Relaxed surfaces of Nb8ZnBe3Mn12 (P2/m)

Miller indices refer to the conventional cell with roughly a = 8.2 Å, b = 4.7 Å, c = 7.7 Å, beta = 90.1°. A slab's termination, or an adsorbate's site, needn't be the most stable one. Unless it was free, the lattice is the bulk crystal's, which may come from another functional.

A (001) slab (12 Be, 48 Mn, 32 Nb and 4 Zn atoms), relaxed in PBEsol:
96
Lattice="8.1483 0 0 0 9.3994 0 0 0 30.4432" pbc="T T F"
Zn 8.145 9.387 7.202
Be 4.068 7.056 7.621
Nb 1.359 2.282 8.118
Nb 5.416 4.811 8.114
Nb 1.427 7.093 8.086
Nb 5.443 9.318 8.086
Mn 1.366 0.018 9.343
Mn 3.434 1.191 9.348
Mn 7.427 1.205 9.332
Mn 5.427 2.372 9.343
Mn 3.409 3.524 9.344
Mn 7.457 3.525 9.338
Mn 1.35 4.671 9.337
Mn 7.507 5.86 9.343
Mn 7.475 8.209 9.346
Mn 3.359 5.825 9.353
Mn 5.461 7.038 9.364
Mn 3.387 8.264 9.368
Nb 1.353 2.352 10.847
Nb 1.365 7.042 10.844
Nb 5.437 0.004 10.86
Nb 5.434 4.701 10.865
Be 0.005 0.002 11.27
Be 4.072 2.35 11.288
Be 0.005 4.7 11.271
Be 4.075 7.046 11.285
Nb 2.721 0.002 11.77
Nb 6.786 2.353 11.772
Nb 2.722 4.694 11.782
Nb 6.793 7.05 11.765
Mn 6.753 0.001 13.209
Mn 0.699 1.21 13.209
Mn 0.702 3.49 13.21
Mn 6.759 4.698 13.214
Mn 0.697 5.907 13.212
Mn 0.697 8.188 13.212
Mn 4.753 1.173 13.268
Mn 2.726 2.352 13.271
Mn 4.76 3.527 13.268
Mn 4.759 5.871 13.27
Mn 2.718 7.047 13.264
Mn 4.754 8.228 13.269
Nb 6.762 2.348 14.71
Nb 2.752 4.704 14.708
Nb 6.754 7.051 14.706
Nb 2.743 9.396 14.699
Zn 0 0 15.221
Be 4.08 2.35 15.222
Zn 0.005 4.699 15.223
Be 4.073 7.05 15.221
Nb 5.402 0.004 15.735
Nb 1.399 2.351 15.737
Nb 5.411 4.696 15.744
Nb 1.391 7.048 15.733
Mn 3.394 1.172 17.173
Mn 7.457 1.208 17.231
Mn 5.436 2.348 17.179
Mn 3.399 3.528 17.174
Mn 7.456 3.488 17.232
Mn 1.401 4.701 17.234
Mn 3.401 5.872 17.176
Mn 7.455 5.91 17.234
Mn 5.428 7.051 17.172
Mn 3.394 8.227 17.175
Mn 7.452 8.189 17.234
Mn 1.394 9.398 17.229
Nb 1.36 2.35 18.679
Nb 5.433 4.701 18.673
Nb 1.368 7.053 18.672
Nb 5.432 9.393 18.661
Be 0.001 0 19.172
Be 4.078 2.346 19.158
Be 0 4.702 19.173
Be 4.081 7.05 19.155
Nb 2.719 0.001 19.578
Nb 6.788 2.343 19.6
Nb 2.717 4.704 19.583
Nb 6.8 7.052 19.596
Mn 4.795 1.125 21.091
Mn 0.646 1.16 21.1
Mn 2.692 2.338 21.08
Mn 0.678 3.509 21.097
Mn 4.766 3.564 21.075
Mn 6.788 4.718 21.1
Mn 0.726 5.904 21.111
Mn 4.719 5.891 21.095
Mn 2.727 7.072 21.101
Mn 0.696 8.225 21.106
Mn 4.744 8.224 21.099
Mn 6.803 9.371 21.106
Nb 2.738 0.112 22.329
Nb 6.794 6.982 22.325
Nb 6.727 2.393 22.357
Nb 2.71 4.618 22.357
Be 4.086 2.357 22.822
Zn 0.009 4.688 23.242

A (001) slab (6 Be, 24 Mn, 16 Nb and 2 Zn atoms), relaxed in PBEsol with the first 20 atoms held:
48
Lattice="4.6997 0 0 0 8.1483 0 0 0 29.9432" pbc="T T F"
Nb 0 2.724 11.799
Nb 2.35 6.785 11.805
Mn 1.211 0.699 13.21
Mn 3.489 0.699 13.21
Mn 0 6.752 13.214
Mn 2.35 2.722 13.263
Mn 1.171 4.756 13.264
Mn 3.529 4.756 13.264
Nb 0 2.749 14.711
Nb 2.35 6.756 14.722
Zn 0 0.003 15.222
Be 2.35 4.077 15.222
Nb 2.35 1.397 15.722
Nb 0 5.405 15.732
Mn 0 1.401 17.229
Mn 1.171 3.397 17.179
Mn 3.529 3.397 17.179
Mn 2.35 5.432 17.181
Mn 1.211 7.454 17.234
Mn 3.489 7.454 17.234
Zn 0 8.14 7.205
Be 2.35 4.086 7.647
Nb 2.35 1.383 8.099
Nb 0 5.408 8.084
Mn 0 1.352 9.356
Mn 1.157 3.394 9.383
Mn 3.542 3.394 9.383
Mn 2.35 5.459 9.388
Mn 1.171 7.463 9.362
Mn 3.528 7.463 9.362
Nb 2.35 1.354 10.855
Nb 0 5.436 10.875
Be 0 0.005 11.291
Be 2.35 4.072 11.309
Nb 2.35 1.366 18.662
Nb 0 5.432 18.66
Be 0 0.002 19.181
Be 2.35 4.079 19.168
Nb 0 2.718 19.579
Nb 2.35 6.797 19.597
Mn 1.183 0.691 21.106
Mn 3.516 0.691 21.106
Mn 2.35 2.711 21.102
Mn 1.166 4.759 21.103
Mn 3.534 4.759 21.103
Mn 0 6.783 21.108
Nb 0 2.721 22.297
Nb 2.35 6.792 22.299

A (100) slab (12 Be, 48 Mn, 32 Nb and 4 Zn atoms), relaxed in PBEsol with the first 44 atoms held:
96
Lattice="4.6997 0 0 0 15.6632 0 0 0 31.0765" pbc="T T F"
Be 2.35 3.912 12.162
Be 2.35 7.828 12.162
Be 2.35 11.743 12.162
Be 2.35 15.659 12.162
Mn 1.171 1.953 12.842
Mn 3.529 1.953 12.842
Mn 1.171 9.785 12.842
Mn 3.529 9.785 12.842
Nb 0 4.405 13.514
Mn 2.35 5.868 13.516
Nb 0 7.317 13.49
Nb 0 12.237 13.514
Mn 2.35 13.7 13.516
Nb 0 15.148 13.49
Nb 2.35 0.495 14.841
Mn 0 2.003 14.838
Nb 2.35 8.327 14.841
Mn 0 9.834 14.838
Nb 2.35 3.412 14.871
Nb 2.35 11.243 14.871
Mn 1.211 5.814 15.538
Mn 3.489 5.814 15.538
Mn 1.211 13.646 15.538
Mn 3.489 13.646 15.538
Be 0 3.91 16.236
Zn 0 7.826 16.236
Be 0 11.742 16.236
Zn 0 15.658 16.236
Mn 1.211 2.006 16.933
Mn 3.489 2.006 16.933
Mn 1.211 9.838 16.933
Mn 3.489 9.838 16.933
Nb 2.35 4.409 17.601
Mn 0 5.818 17.633
Nb 2.35 7.326 17.63
Nb 2.35 12.241 17.601
Mn 0 13.65 17.633
Nb 2.35 15.157 17.63
Nb 0 0.504 18.982
Mn 2.35 1.953 18.956
Nb 0 3.416 18.958
Nb 0 8.336 18.982
Mn 2.35 9.784 18.956
Nb 0 11.247 18.958
Mn 1.239 5.787 7.653
Mn 3.461 5.787 7.653
Zn 0 7.961 7.866
Zn 0 15.543 7.994
Be 0 3.889 8.237
Be 0 11.793 8.345
Mn 1.109 1.967 8.892
Mn 3.59 1.967 8.892
Mn 1.199 9.888 8.883
Mn 3.5 9.888 8.883
Nb 2.35 4.307 9.393
Nb 2.35 7.377 9.384
Mn 0 5.874 9.467
Nb 2.35 12.234 9.456
Mn 0 13.67 9.529
Nb 2.35 15.161 9.52
Mn 2.35 1.924 10.794
Nb 0 8.329 10.832
Mn 2.35 9.798 10.839
Nb 0 0.502 10.852
Nb 0 3.446 10.858
Nb 0 11.259 10.851
Mn 1.201 5.876 11.465
Mn 3.499 5.876 11.465
Mn 1.176 13.704 11.473
Mn 3.524 13.704 11.473
Mn 1.195 5.873 19.622
Mn 3.504 5.873 19.622
Mn 1.16 13.705 19.628
Mn 3.54 13.705 19.628
Be 2.35 0.006 20.346
Be 2.35 3.935 20.336
Be 2.35 7.806 20.348
Be 2.35 11.736 20.337
Mn 1.183 1.984 21.014
Mn 3.517 1.984 21.014
Mn 1.181 9.761 21.012
Mn 3.519 9.761 21.012
Nb 0 4.422 21.584
Nb 0 7.315 21.6
Nb 0 12.205 21.66
Mn 2.35 13.702 21.671
Nb 0 15.2 21.67
Mn 2.35 5.865 21.792
Nb 2.35 0.552 22.911
Mn 0 2.044 22.883
Nb 2.35 3.557 22.904
Nb 2.35 8.21 22.908
Mn 0 9.704 22.889
Nb 2.35 11.197 22.91
Mn 1.136 13.7 23.47
Mn 3.564 13.7 23.47

A (10-1) slab (12 Be, 48 Mn, 32 Nb and 4 Zn atoms), relaxed in PBEsol:
96
Lattice="9.3994 0 0 0 11.2998 0 0 0 26.0747" pbc="T T F"
Zn 0.001 0.112 7.261
Be 2.337 5.797 7.612
Mn 7.093 2.997 7.971
Mn 2.367 3.453 8.011
Nb 4.731 6.837 8.187
Nb 9.375 6.886 8.175
Mn 1.208 9.409 8.408
Mn 8.181 9.404 8.399
Mn 3.412 9.391 8.478
Mn 6.02 9.377 8.47
Nb 2.359 0.719 8.779
Nb 7.042 0.682 8.772
Nb 4.741 2.401 8.954
Nb 9.372 2.354 8.953
Mn 1.091 4.733 9.21
Mn 3.568 4.743 9.203
Mn 5.963 4.785 9.255
Mn 8.161 4.779 9.265
Nb 2.353 7.29 9.648
Mn 4.661 10.902 9.596
Nb 7.043 7.303 9.671
Mn 0.017 10.868 9.693
Be 7.049 2.92 10.215
Be 2.349 2.962 10.209
Be 0 8.596 10.222
Be 4.697 8.609 10.221
Mn 0.008 6.29 10.64
Mn 4.683 6.29 10.651
Nb 2.366 9.936 10.812
Nb 7.028 9.946 10.805
Mn 1.151 1.11 11.141
Mn 3.545 1.099 11.122
Mn 5.85 1.075 11.15
Mn 8.238 1.09 11.165
Nb 9.392 3.544 11.533
Nb 4.707 3.551 11.515
Nb 2.348 5.209 11.682
Nb 7.045 5.202 11.696
Mn 1.219 7.777 12.08
Mn 3.485 7.769 12.084
Mn 5.916 7.767 12.083
Mn 8.176 7.776 12.082
Nb 4.7 10.236 12.44
Nb 9.397 10.216 12.433
Mn 2.357 2.53 12.543
Mn 7.041 2.516 12.55
Be 2.349 0.231 13.023
Zn 4.698 5.869 13.042
Zn 9.397 5.879 13.033
Be 7.049 0.217 13.052
Mn 2.341 9.231 13.525
Mn 7.057 9.217 13.532
Nb 0 1.512 13.635
Nb 4.697 1.532 13.642
Mn 1.216 3.98 13.991
Mn 3.477 3.972 13.993
Mn 5.919 3.971 13.995
Mn 8.185 3.978 13.99
Nb 2.346 6.545 14.379
Nb 7.048 6.539 14.392
Nb 4.692 8.203 14.541
Nb 0.007 8.197 14.559
Mn 5.851 10.637 14.933
Mn 1.15 10.673 14.924
Mn 3.539 10.658 14.91
Mn 8.244 10.649 14.953
Nb 2.329 1.801 15.27
Nb 7.065 1.812 15.263
Mn 4.708 5.458 15.434
Mn 9.383 5.457 15.424
Be 9.397 3.139 15.853
Be 4.7 3.152 15.852
Be 2.35 8.828 15.859
Be 7.048 8.786 15.865
Mn 4.717 0.879 16.382
Nb 2.343 4.445 16.404
Nb 7.052 4.457 16.426
Mn 9.361 0.845 16.478
Mn 1.263 6.963 16.82
Mn 3.461 6.968 16.81
Mn 5.79 7.015 16.865
Mn 8.268 7.004 16.871
Nb 0.041 9.347 17.121
Nb 4.673 9.394 17.121
Nb 7.059 11.028 17.295
Nb 2.343 11.065 17.303
Mn 1.32 2.371 17.605
Mn 8.112 2.357 17.597
Mn 3.481 2.344 17.676
Mn 5.907 2.338 17.666
Nb 0.031 4.91 17.888
Nb 4.675 4.862 17.9
Mn 7.066 8.295 18.064
Mn 2.393 8.751 18.104
Be 7.036 5.95 18.462
Zn 4.701 0.336 18.813

A (010) slab (9 Be, 36 Mn, 24 Nb and 3 Zn atoms), relaxed in PBEsol with the first 24 atoms held:
72
Lattice="7.8316 0 0 -0.0027 8.1483 0 0 0 27.7084" pbc="T T F"
Mn 2.012 0.697 12.13
Mn 5.873 3.394 12.09
Mn 1.956 4.754 12.09
Mn 5.817 7.451 12.13
Nb 4.415 1.365 13.269
Nb 7.331 1.395 13.269
Mn 1.958 2.72 13.269
Be -0.001 4.074 13.269
Be 3.914 4.074 13.269
Mn 5.871 5.428 13.269
Nb 0.498 6.754 13.269
Nb 3.414 6.783 13.269
Mn 2.012 0.697 14.408
Mn 5.873 3.394 14.448
Mn 1.956 4.754 14.448
Mn 5.817 7.451 14.408
Zn 0 0 15.619
Be 3.916 0 15.619
Mn 5.824 1.398 15.619
Nb 0.509 2.746 15.619
Nb 3.421 2.722 15.619
Nb 4.408 5.426 15.619
Nb 7.32 5.402 15.619
Mn 2.005 6.75 15.619
Mn 1.939 0.725 7.618
Mn 5.878 3.353 7.647
Mn 1.951 4.796 7.647
Mn 5.89 7.423 7.618
Nb 7.363 1.428 8.524
Mn 1.952 2.702 8.473
Mn 5.877 5.446 8.473
Nb 0.466 6.72 8.524
Nb 4.371 1.419 8.559
Be -0.001 4.074 8.614
Be 3.914 4.074 8.627
Nb 3.458 6.73 8.559
Mn 2.02 0.608 9.695
Mn 5.809 7.54 9.695
Mn 5.874 3.407 9.755
Mn 1.955 4.741 9.755
Zn 0 0 10.889
Be 3.916 0 10.884
Mn 5.82 1.384 10.914
Nb 0.51 2.724 10.892
Nb 3.413 2.701 10.904
Nb 4.416 5.447 10.904
Nb 7.319 5.424 10.892
Mn 2.009 6.764 10.914
Mn 2.008 0.725 16.838
Mn 5.875 3.41 16.789
Mn 1.954 4.738 16.789
Mn 5.821 7.423 16.838
Nb 4.412 1.374 17.946
Mn 1.958 2.738 17.935
Mn 5.871 5.41 17.935
Nb 3.417 6.775 17.946
Nb 7.326 1.394 17.986
Be -0.001 4.074 17.984
Be 3.914 4.074 17.984
Nb 0.503 6.754 17.986
Mn 1.989 0.743 19.223
Mn 5.84 7.405 19.223
Mn 5.868 3.432 19.259
Mn 1.961 4.716 19.259
Mn 5.835 1.376 20.025
Mn 1.994 6.772 20.025
Be 3.916 0 20.181
Nb 3.419 2.723 20.185
Nb 0.509 2.779 20.195
Nb 4.41 5.425 20.185
Nb 7.32 5.369 20.195
Zn 0 0 20.541

A (011) slab (9 Be, 36 Mn, 24 Nb and 3 Zn atoms), relaxed in PBEsol with the first 24 atoms held:
72
Lattice="8.1483 0 0 0.0026 9.1335 0 0 0 26.1251" pbc="T T F"
Nb 6.782 0.698 11.425
Nb 5.402 5.274 11.42
Be 4.073 0.27 11.682
Mn 0.697 2.488 11.68
Mn 4.754 2.556 11.686
Zn 8.148 4.836 11.682
Mn 3.395 7.117 11.679
Mn 7.452 7.185 11.685
Nb 2.746 4.399 11.945
Nb 1.366 8.975 11.939
Mn 6.75 3.115 12.715
Mn 5.429 7.725 12.689
Nb 2.721 1.902 13.443
Nb 1.395 6.474 13.44
Mn 7.452 8.357 13.639
Be 8.147 1.479 13.697
Mn 4.754 3.761 13.693
Be 4.074 6.046 13.697
Mn 3.395 8.331 13.701
Mn 0.697 3.734 13.756
Nb 5.425 1.056 13.951
Nb 6.754 5.617 13.955
Mn 2.719 4.366 14.705
Mn 1.398 8.976 14.679
Zn 0.046 2.543 7.423
Nb 5.425 2.886 7.53
Nb 6.701 7.486 7.521
Mn 0.754 0.155 7.844
Mn 4.656 0.198 7.81
Mn 7.479 4.937 7.759
Be 4.077 7.043 7.762
Mn 3.32 4.783 7.851
Nb 2.801 2.035 8.008
Nb 1.31 6.659 7.978
Mn 6.764 0.697 8.552
Mn 5.419 5.257 8.556
Nb 1.403 4.056 9.375
Nb 2.709 8.61 9.419
Mn 0.68 1.338 9.648
Mn 7.46 5.957 9.613
Mn 4.761 1.344 9.675
Be 4.094 3.624 9.688
Mn 3.394 5.907 9.673
Be 8.112 8.213 9.678
Nb 6.758 3.164 9.9
Nb 5.44 7.75 9.937
Mn 1.375 6.565 10.642
Mn 2.719 1.952 10.673
Nb 6.775 3.124 15.457
Nb 5.415 7.705 15.457
Mn 3.41 0.395 15.711
Mn 7.445 0.45 15.707
Be 4.087 2.685 15.728
Mn 0.668 4.897 15.734
Mn 4.756 4.951 15.718
Zn 8.133 7.244 15.729
Nb 1.352 2.241 15.946
Nb 2.753 6.81 15.945
Mn 5.432 1.036 16.816
Mn 6.734 5.554 16.873
Nb 2.7 4.239 17.43
Nb 1.418 8.832 17.46
Mn 3.4 1.626 17.697
Mn 7.467 1.595 17.667
Be 8.137 3.829 17.679
Mn 4.771 6.185 17.676
Be 4.082 8.427 17.667
Mn 0.725 6.132 17.758
Nb 5.441 3.498 17.895
Nb 6.742 8.147 17.915
Mn 1.405 2.022 18.395
Mn 2.677 6.608 18.393

A (101) slab (6 Be, 24 Mn, 16 Nb and 2 Zn atoms), relaxed in PBEsol with the first 18 atoms held:
48
Lattice="4.6997 0 0 0 11.3036 0 0 0 25.8465" pbc="T T F"
Nb 2.35 0.905 10.913
Mn 0 8.457 11.04
Be 2.35 5.204 11.518
Zn 0 10.856 11.518
Mn 0 1.952 11.997
Nb 2.35 9.504 12.124
Mn 1.171 7.052 12.459
Mn 3.529 7.052 12.459
Nb 0 4.571 12.811
Nb 2.35 2.905 13.035
Mn 1.211 0.444 13.452
Mn 3.489 0.444 13.452
Nb 0 9.229 13.789
Mn 2.35 5.584 13.867
Be 0 2.266 14.341
Be 2.35 7.918 14.341
Mn 2.35 10.252 14.815
Nb 0 6.607 14.893
Nb 2.35 8.629 7.64
Mn 1.141 6.309 7.888
Mn 3.559 6.309 7.888
Nb 0 3.85 8.235
Mn 2.35 0.121 8.493
Be 0 8.08 8.745
Be 2.35 2.492 8.752
Mn 2.35 4.837 9.113
Nb 0 1.229 9.261
Mn 1.127 9.951 9.503
Mn 3.573 9.951 9.503
Nb 2.35 7.498 10.048
Nb 0 5.847 10.255
Mn 1.186 3.354 10.593
Mn 3.513 3.354 10.593
Mn 1.162 4.129 15.261
Mn 3.538 4.129 15.261
Nb 2.35 1.614 15.609
Nb 0 11.257 15.81
Mn 1.228 8.79 16.263
Mn 3.471 8.79 16.263
Nb 2.35 6.321 16.57
Mn 0 2.593 16.74
Be 2.35 10.642 17.102
Zn 0 5.019 17.41
Mn 0 7.471 17.402
Nb 2.35 3.563 17.604
Mn 1.21 1.104 17.973
Mn 3.489 1.104 17.973
Nb 0 10.124 18.215

A (10-2) slab (9 Be, 36 Mn, 24 Nb and 3 Zn atoms), relaxed in PBEsol with the first 28 atoms held:
72
Lattice="4.6997 0 0 0 18.0784 0 0 0 25.8966" pbc="T T F"
Mn 2.35 4.045 10.92
Nb 0 10.04 11.062
Nb 2.35 8.384 11.387
Mn 0 14.297 11.447
Mn 1.211 5.844 11.844
Mn 3.489 5.844 11.844
Nb 0 0.545 11.956
Be 2.35 1.977 12.097
Be 2.35 11.016 12.097
Nb 0 3.409 12.238
Mn 1.211 16.188 12.35
Mn 3.489 16.188 12.35
Mn 0 7.735 12.747
Nb 2.35 13.648 12.807
Nb 0 11.992 13.132
Mn 2.35 17.988 13.274
Mn 1.171 9.556 13.567
Mn 3.529 9.556 13.567
Nb 2.35 4.202 13.721
Be 0 5.649 13.862
Zn 0 14.688 13.862
Nb 2.35 7.095 14.003
Mn 1.171 1.742 14.157
Mn 3.529 1.742 14.157
Mn 2.35 11.389 14.45
Nb 0 17.384 14.592
Nb 2.35 15.728 14.917
Mn 0 3.563 14.977
Mn 2.35 15.024 7.643
Nb 2.35 0.962 8.057
Mn 1.149 16.692 8.341
Mn 3.551 16.692 8.341
Nb 0 11.364 8.543
Be 2.35 12.839 8.616
Be 2.35 3.696 8.694
Nb 0 14.241 8.712
Mn 1.233 8.958 8.953
Mn 3.467 8.958 8.953
Mn 0 0.419 9.187
Nb 2.35 6.226 9.415
Nb 0 4.527 9.581
Mn 2.35 10.721 9.699
Mn 1.152 2.228 10.024
Mn 3.547 2.228 10.024
Zn 0 7.273 10.203
Nb 2.35 14.975 10.195
Be 0 16.416 10.335
Nb 2.35 17.814 10.518
Mn 1.176 12.521 10.63
Mn 3.524 12.521 10.63
Nb 0 7.897 15.413
Mn 1.188 13.163 15.393
Mn 3.512 13.163 15.393
Be 2.35 0.299 15.613
Be 2.35 9.298 15.605
Nb 0 10.735 15.762
Mn 1.195 5.389 15.916
Mn 3.505 5.389 15.916
Nb 2.35 2.923 16.288
Mn 0 15.066 16.355
Nb 0 1.224 16.596
Mn 2.35 7.193 16.75
Mn 1.222 16.866 16.966
Mn 3.477 16.866 16.966
Nb 2.35 11.458 17.257
Be 0 12.875 17.385
Nb 2.35 14.369 17.436
Zn 0 3.818 17.547
Mn 1.202 9.011 17.599
Mn 3.498 9.011 17.599
Nb 0 6.713 17.9
Mn 0 10.662 18.325

A (201) slab (9 Be, 36 Mn, 24 Nb and 3 Zn atoms), relaxed in PBEsol with the first 26 atoms held:
72
Lattice="4.6997 0 0 0 17.6583 0 0 0 25.5577" pbc="T T F"
Nb 0 4.001 10.94
Nb 2.35 12.808 11.004
Mn 1.171 6.489 11.504
Mn 3.529 6.489 11.504
Mn 1.211 15.359 11.545
Mn 3.489 15.359 11.545
Be 2.35 8.541 11.804
Be 0 17.37 11.804
Mn 1.211 1.723 12.064
Mn 3.489 1.723 12.064
Mn 1.171 10.592 12.105
Mn 3.529 10.592 12.105
Nb 2.35 4.273 12.605
Nb 0 13.081 12.669
Nb 0 8.355 13.232
Nb 2.35 17.183 13.246
Mn 0 5.612 13.298
Mn 2.35 14.378 13.314
Zn 0 3.186 13.611
Be 2.35 12.015 13.611
Mn 0 0.759 13.925
Mn 2.35 9.651 13.909
Nb 2.35 6.847 13.977
Nb 0 15.675 13.991
Nb 2.35 2.098 14.618
Nb 0 10.949 14.554
Nb 2.35 5.688 7.556
Mn 1.084 8.19 8.012
Mn 3.615 8.19 8.012
Mn 1.232 17.236 8.105
Mn 3.468 17.236 8.105
Be 2.35 1.662 8.291
Be 0 10.264 8.267
Mn 1.123 3.734 8.539
Mn 3.577 3.734 8.539
Mn 1.301 12.286 8.591
Mn 3.398 12.286 8.591
Nb 0 6.092 9.099
Nb 2.35 14.997 9.06
Nb 0 1.455 9.483
Nb 2.35 10.147 9.496
Mn 2.35 7.383 9.668
Mn 0 16.321 9.668
Zn 0 13.909 9.898
Be 2.35 5.067 10.027
Mn 2.35 2.741 10.295
Mn 0 11.452 10.289
Nb 0 8.734 10.405
Nb 2.35 17.628 10.376
Mn 1.178 13.411 15.12
Mn 3.522 13.411 15.12
Mn 1.192 4.661 15.163
Mn 3.507 4.661 15.163
Be 0 6.691 15.371
Be 2.35 15.456 15.388
Mn 1.217 8.722 15.741
Mn 3.483 8.722 15.741
Mn 1.2 17.539 15.711
Mn 3.5 17.539 15.711
Nb 2.35 11.196 16.199
Nb 0 2.409 16.295
Nb 2.35 6.557 16.759
Nb 0 15.252 16.786
Mn 2.35 3.782 16.91
Mn 0 12.66 16.891
Be 2.35 1.368 17.159
Mn 0 7.718 17.33
Nb 0 5.077 17.444
Zn 0 10.256 17.401
Mn 2.35 16.524 17.403
Nb 2.35 13.861 17.481
Nb 0 0.122 17.873

A (11-1) slab (9 Be, 36 Mn, 24 Nb and 3 Zn atoms), relaxed in PBEsol with the first 27 atoms held:
72
Lattice="9.1335 0 0 -2.4205 9.0897 0 0 0 25.0953" pbc="T T F"
Nb 3.858 8.298 10.48
Mn 8.437 0.991 11.044
Mn 7.817 3.33 11.048
Mn 7.185 5.564 11.002
Mn 6.576 7.835 11.006
Be 0.939 2.679 11.305
Be -0.271 7.224 11.305
Mn 3.195 2.028 11.561
Mn 2.575 4.367 11.565
Mn 2.016 6.613 11.603
Mn 1.407 8.884 11.607
Nb 4.734 6.15 12.129
Nb 5.935 1.543 12.154
Nb 1.363 0.351 12.739
Nb 0.158 4.909 12.736
Mn 6.645 4.196 12.799
Mn 5.372 8.725 12.806
Zn 4.297 3.572 13.111
Be 3.087 8.117 13.111
Mn 1.949 2.948 13.422
Mn 0.802 7.509 13.416
Nb 8.436 2.234 13.486
Nb 7.231 6.792 13.483
Nb 3.86 0.994 14.093
Nb 2.659 5.601 14.068
Mn 6.579 0.531 14.618
Mn 4.767 7.35 14.615
Mn 1.039 1.358 7.626
Mn 0.391 3.867 7.621
Mn -0.145 6.005 7.564
Mn -0.764 8.315 7.561
Be 3.287 0.86 7.822
Be 2.108 5.432 7.819
Mn 5.551 0.035 8.102
Mn 4.833 2.709 8.118
Mn 4.395 4.813 8.096
Mn 3.788 7.095 8.096
Nb 7.11 4.44 8.567
Nb 5.939 8.758 8.559
Nb 2.568 3.118 9.024
Nb 1.349 7.649 9.024
Mn -0.066 2.407 9.148
Mn -1.366 6.941 9.181
Zn 6.757 1.789 9.354
Be 5.499 6.326 9.534
Mn 4.4 1.165 9.803
Mn 3.235 5.718 9.835
Nb 1.74 0.448 9.895
Nb 0.536 5.015 9.9
Nb 5.093 3.798 10.469
Mn 6.005 2.773 14.68
Mn 5.39 5.093 14.662
Be 7.639 4.475 14.897
Be 6.423 8.994 14.886
Mn 1.408 1.561 15.174
Mn 0.801 3.877 15.218
Mn 0.209 6.104 15.213
Mn -0.422 8.429 15.173
Nb 2.35 7.968 15.746
Nb 3.544 3.318 15.789
Nb 8.054 2.131 16.266
Nb 6.811 6.686 16.316
Mn 5.355 1.503 16.4
Mn 4.388 5.975 16.39
Be 3.103 0.828 16.631
Mn 0.694 0.285 16.917
Mn -0.464 4.586 16.917
Nb 6.118 4.029 17.034
Zn 2.025 5.392 16.958
Nb 4.867 8.641 16.981
Nb 0.063 7.385 17.305
Nb 1.368 2.684 17.466

A (20-1) slab (9 Be, 36 Mn, 24 Nb and 3 Zn atoms), relaxed in PBEsol with the first 26 atoms held:
72
Lattice="4.6997 0 0 0 17.6535 0 0 0 25.6155" pbc="T T F"
Nb 2.35 4.546 11.005
Nb 0 13.362 10.996
Mn 1.211 2.107 11.522
Mn 3.489 2.107 11.522
Mn 1.171 10.877 11.532
Mn 3.529 10.877 11.532
Zn 0 0 11.832
Be 2.35 8.827 11.832
Mn 1.171 6.777 12.131
Mn 3.529 6.777 12.131
Mn 1.211 15.547 12.141
Mn 3.489 15.547 12.141
Nb 0 4.291 12.667
Nb 2.35 13.107 12.658
Nb 0 8.987 13.245
Nb 2.35 0.2 13.3
Mn 2.35 2.992 13.341
Mn 0 11.842 13.28
Be 2.35 5.353 13.639
Be 0 14.18 13.639
Mn 2.35 7.714 13.937
Nb 0 1.719 14.033
Nb 2.35 10.506 13.978
Mn 0 16.517 13.998
Nb 0 6.415 14.611
Nb 2.35 15.252 14.62
Nb 2.35 11.676 7.571
Zn 0 7.013 7.949
Mn 1.097 9.274 8.016
Mn 3.603 9.274 8.016
Mn 1.232 0.147 8.133
Mn 3.468 0.147 8.133
Be 2.35 15.707 8.302
Mn 1.129 13.646 8.569
Mn 3.571 13.646 8.569
Mn 1.279 4.945 8.671
Mn 3.42 4.945 8.671
Nb 2.35 2.43 9.09
Nb 0 11.305 9.135
Nb 2.35 7.188 9.528
Nb 0 15.903 9.481
Mn 0 1.159 9.644
Mn 2.35 9.982 9.709
Be 0 3.488 10.038
Be 2.35 12.301 10.057
Mn 0 5.852 10.318
Mn 2.35 14.628 10.324
Nb 0 8.628 10.4
Nb 2.35 17.39 10.377
Mn 1.178 3.961 15.156
Mn 3.521 3.961 15.156
Mn 1.199 12.795 15.155
Mn 3.501 12.795 15.155
Be 2.35 1.919 15.421
Zn 0 10.664 15.4
Mn 1.198 17.492 15.736
Mn 3.502 17.492 15.736
Mn 1.236 8.564 15.846
Mn 3.464 8.564 15.846
Nb 2.35 6.195 16.286
Nb 0 14.964 16.281
Nb 0 2.122 16.817
Nb 2.35 10.828 16.828
Mn 0 4.778 16.902
Mn 2.35 13.601 16.966
Be 0 7.063 17.128
Be 2.35 16.006 17.171
Mn 2.35 0.847 17.435
Mn 0 9.462 17.446
Nb 2.35 3.512 17.509
Nb 0 12.359 17.494
Nb 0 17.247 17.9
